Relaxed surfaces of SnIn3O6 (R3)

Miller indices refer to the conventional cell with roughly a = 5.5 Å, c = 14.6 Å. A slab's termination, or an adsorbate's site, needn't be the most stable one. Unless it was free, the lattice is the bulk crystal's, which may come from another functional.

A (0001) slab (9 In, 18 O and 3 Sn atoms), relaxed in r2SCAN with the first 10 atoms held:
30
Lattice="5.5607 0 0 -2.7804 4.8157 0 0 0 28.2926" pbc="T T F"
Sn 0 3.211 12.044
O -0.779 1.478 12.951
O 1.89 3.402 12.951
O -1.111 4.751 12.951
In 2.78 1.605 13.769
In 0 0 14.554
O 3.592 0.219 15.432
O 1.174 1.596 15.432
O 3.575 3.001 15.432
In 0 3.211 16.248
Sn 0 0 7.229
O 1.753 0.09 8.381
O 4.606 1.473 8.381
O 1.982 3.253 8.381
In 0 3.211 8.978
In 2.78 1.605 9.475
O 0.882 1.845 10.704
O -1.624 3.13 10.704
O 0.742 4.657 10.704
In 0 0 11.239
Sn 2.78 1.605 16.912
O -0.898 1.749 17.737
O 1.715 3.164 17.737
O -0.817 4.719 17.737
In 0 0 18.901
In 0 3.211 19.34
O 0.843 1.51 20.153
O -1.894 3.331 20.153
O 1.051 4.791 20.153
In 2.78 1.605 20.787

A (0001) slab (9 In, 18 O and 3 Sn atoms), relaxed in r2SCAN with the first 10 atoms held:
30
Lattice="5.5607 0 0 -2.7804 4.8157 0 0 0 28.1785" pbc="T T F"
In 0 3.211 12.044
O 0.795 1.396 12.923
O -1.969 3.43 12.923
O 1.174 4.806 12.923
In 2.78 1.605 13.739
Sn 0 0 14.41
O 1.89 0.192 15.316
O 4.45 1.541 15.316
O 2.002 3.083 15.316
In 0 3.211 16.134
In 0 0 7.209
O 3.709 0.143 8.344
O 1.05 1.532 8.344
O 3.582 3.141 8.344
In 0 3.211 8.968
Sn 2.78 1.605 9.431
O -0.965 1.803 10.593
O 1.701 3.078 10.593
O -0.736 4.75 10.593
In 0 0 11.167
In 2.78 1.605 17.023
O 0.772 1.782 17.681
O -1.623 3.256 17.681
O 0.851 4.594 17.681
In 0 0 18.853
Sn 0 3.211 19.174
O -0.88 1.599 19.976
O 1.835 3.254 19.976
O -0.955 4.778 19.976
In 2.78 1.605 21.026

A (2-1-13) slab (15 In, 30 O and 5 Sn atoms), relaxed in r2SCAN with the first 14 atoms held:
50
Lattice="5.8367 0 0 2.6489 9.2601 0 0 0 26.0833" pbc="T T F"
O 4.969 3.597 11.009
Sn 1.137 3.014 11.668
In 7.296 6.261 12
O 3.59 5.719 12.669
In 4.115 0.492 12.84
O 2.741 2.356 12.86
O 4.648 8.821 12.958
O 5.727 1.919 13.095
O 6.5 4.591 13.109
In 4.343 3.767 13.229
O 7.618 7.849 13.425
Sn 3.786 7.265 14.083
In 1.46 1.252 14.415
O 3.59 0.71 15.084
In 4.781 6.711 7.037
In 1.458 1.218 8.236
O 6.172 3.031 8.156
O 6.734 6.375 8.176
O 2.987 2.586 8.335
O 5.346 0.281 8.353
In 1.845 4.464 8.436
O 3.728 5.411 8.441
O 5.038 8.612 8.696
Sn 7.006 8.048 9.262
In 4.671 2.104 9.372
In 4.157 5.525 10.413
O 0.979 1.432 10.455
O 2.71 7.405 10.564
O 2.01 4.539 10.667
O 3.881 0.365 10.753
O 5.697 6.946 10.83
In 4.393 8.749 10.809
In 6.73 4.761 15.219
O 5.402 6.601 15.155
O 4.65 3.759 15.359
O 2.567 6.137 15.428
O 3.324 8.825 15.438
In 6.975 8.008 15.582
O 1.802 2.893 15.682
Sn 3.77 2.195 16.616
In 4.076 5.456 16.841
O 6.216 5.008 17.429
O 5.477 1.642 17.546
O 7.425 7.984 17.603
In 3.488 9.015 17.585
O 2.353 1.208 17.816
In 1.187 3.044 17.833
O 3.222 3.815 17.815
O 4.504 7.191 17.997
Sn 6.363 6.72 18.848
